Relaxed structures from a DFT study of NH adsorbed on Al-terminated Al3Ta(110)

They can include metastable forms and reference structures, such as a clean host or a free molecule. Learned potentials proposed many of the starting structures, and made any amorphous part.

A slab (Al66HNTa18), relaxed in rev-vdW-DF2 with the first 48 atoms held:
86
Lattice="10.8783 0 0 -2.7196 12.8247 0 0 0 22.5" pbc="T T F"
Al 1.36 2.138 6
Al 4.079 2.138 6
Al 6.799 2.138 6
Al 9.518 2.138 6
Al -1.36 6.412 6
Al 1.36 6.412 6
Al 4.079 6.412 6
Al 6.799 6.412 6
Al -1.36 10.687 6
Al 1.36 10.687 6
Al 4.079 10.687 6
Al 6.799 10.687 6
Al 0 0 7.36
Ta 2.72 0 7.36
Al 5.439 0 7.36
Ta 8.159 0 7.36
Ta 0 4.275 7.36
Al 2.72 4.275 7.36
Ta 5.439 4.275 7.36
Al 8.159 4.275 7.36
Al 0 8.55 7.36
Ta 2.72 8.55 7.36
Al 5.439 8.55 7.36
Ta 8.159 8.55 7.36
Al 1.36 2.138 8.72
Al 4.079 2.138 8.72
Al 6.799 2.138 8.72
Al 9.518 2.138 8.72
Al -1.36 6.412 8.72
Al 1.36 6.412 8.72
Al 4.079 6.412 8.72
Al 6.799 6.412 8.72
Al -1.36 10.687 8.72
Al 1.36 10.687 8.72
Al 4.079 10.687 8.72
Al 6.799 10.687 8.72
Ta 0 0 10.079
Al 2.72 0 10.079
Ta 5.439 0 10.079
Al 8.159 0 10.079
Al 0 4.275 10.079
Ta 2.72 4.275 10.079
Al 5.439 4.275 10.079
Ta 8.159 4.275 10.079
Ta 0 8.55 10.079
Al 2.72 8.55 10.079
Ta 5.439 8.55 10.079
Al 8.159 8.55 10.079
Al 1.358 2.14 11.408
Al 4.077 2.141 11.409
Al 6.801 2.143 11.409
Al 9.52 2.142 11.411
Al -1.36 6.41 11.407
Al 1.361 6.421 11.415
Al 4.078 6.42 11.415
Al 6.799 6.409 11.409
Al -1.354 10.69 11.414
Al 1.367 10.682 11.444
Al 4.07 10.682 11.445
Al 6.793 10.69 11.413
Ta 2.719 0.015 12.78
Ta 8.158 0.011 12.78
Ta 0.002 4.281 12.784
Ta 5.435 4.272 12.793
Ta 8.156 8.528 12.77
Al 5.438 0.025 12.934
Ta 2.718 8.581 12.851
Al -0.001 0.004 13.002
Al 2.716 4.284 13.004
Al 8.16 4.277 12.997
Al -0.023 8.558 12.99
Al 5.459 8.557 12.989
Al 1.357 2.145 14.044
Al 9.517 2.141 14.046
Al -1.36 6.412 14.045
Al 6.796 6.409 14.047
Al 4.071 2.148 14.054
Al 6.806 2.144 14.057
Al 1.355 6.415 14.055
Al 4.079 6.413 14.057
Al -1.406 10.674 14.055
Al 6.842 10.673 14.055
Al 1.205 10.753 14.105
Al 4.23 10.752 14.105
N 2.717 9.938 14.809
H 2.715 9.386 15.667

A slab (Al66HNTa18), relaxed in rev-vdW-DF2 with the first 48 atoms held:
86
Lattice="10.8783 0 0 -2.7196 12.8247 0 0 0 22.5" pbc="T T F"
Al 1.36 2.138 6
Al 4.079 2.138 6
Al 6.799 2.138 6
Al 9.518 2.138 6
Al -1.36 6.412 6
Al 1.36 6.412 6
Al 4.079 6.412 6
Al 6.799 6.412 6
Al -1.36 10.687 6
Al 1.36 10.687 6
Al 4.079 10.687 6
Al 6.799 10.687 6
Al 0 0 7.36
Ta 2.72 0 7.36
Al 5.439 0 7.36
Ta 8.159 0 7.36
Ta 0 4.275 7.36
Al 2.72 4.275 7.36
Ta 5.439 4.275 7.36
Al 8.159 4.275 7.36
Al 0 8.55 7.36
Ta 2.72 8.55 7.36
Al 5.439 8.55 7.36
Ta 8.159 8.55 7.36
Al 1.36 2.138 8.72
Al 4.079 2.138 8.72
Al 6.799 2.138 8.72
Al 9.518 2.138 8.72
Al -1.36 6.412 8.72
Al 1.36 6.412 8.72
Al 4.079 6.412 8.72
Al 6.799 6.412 8.72
Al -1.36 10.687 8.72
Al 1.36 10.687 8.72
Al 4.079 10.687 8.72
Al 6.799 10.687 8.72
Ta 0 0 10.079
Al 2.72 0 10.079
Ta 5.439 0 10.079
Al 8.159 0 10.079
Al 0 4.275 10.079
Ta 2.72 4.275 10.079
Al 5.439 4.275 10.079
Ta 8.159 4.275 10.079
Ta 0 8.55 10.079
Al 2.72 8.55 10.079
Ta 5.439 8.55 10.079
Al 8.159 8.55 10.079
Al 1.361 2.133 11.407
Al 4.081 2.127 11.408
Al 6.797 2.132 11.407
Al 9.518 2.137 11.406
Al 4.077 6.414 11.415
Al 6.801 6.414 11.415
Al -1.359 10.675 11.405
Al 1.359 10.674 11.404
Al 4.082 10.688 11.407
Al 6.796 10.69 11.406
Al -1.353 6.436 11.462
Al 1.353 6.436 11.464
Ta 0 4.244 12.743
Ta 8.156 0.004 12.79
Ta 5.438 4.255 12.787
Ta 2.754 8.571 12.761
Ta 8.124 8.567 12.761
Ta 0.003 12.802 12.796
Al 2.723 4.234 12.986
Al 8.155 4.237 12.978
Al 5.44 8.547 13.009
Al 2.721 12.819 12.98
Al 8.158 12.819 12.985
Al -0.001 8.448 13.25
Al 1.354 2.127 14.047
Al 6.798 2.13 14.049
Al 9.531 2.133 14.043
Al -1.373 10.672 14.033
Al 1.369 10.674 14.035
Al 4.091 10.687 14.041
Al 6.793 10.685 14.04
Al 4.073 2.123 14.051
Al 4.102 6.427 14.058
Al 6.773 6.427 14.057
Al 1.446 6.306 14.157
Al 9.434 6.305 14.156
N 0.001 7.178 14.935
H 0 7.832 15.723
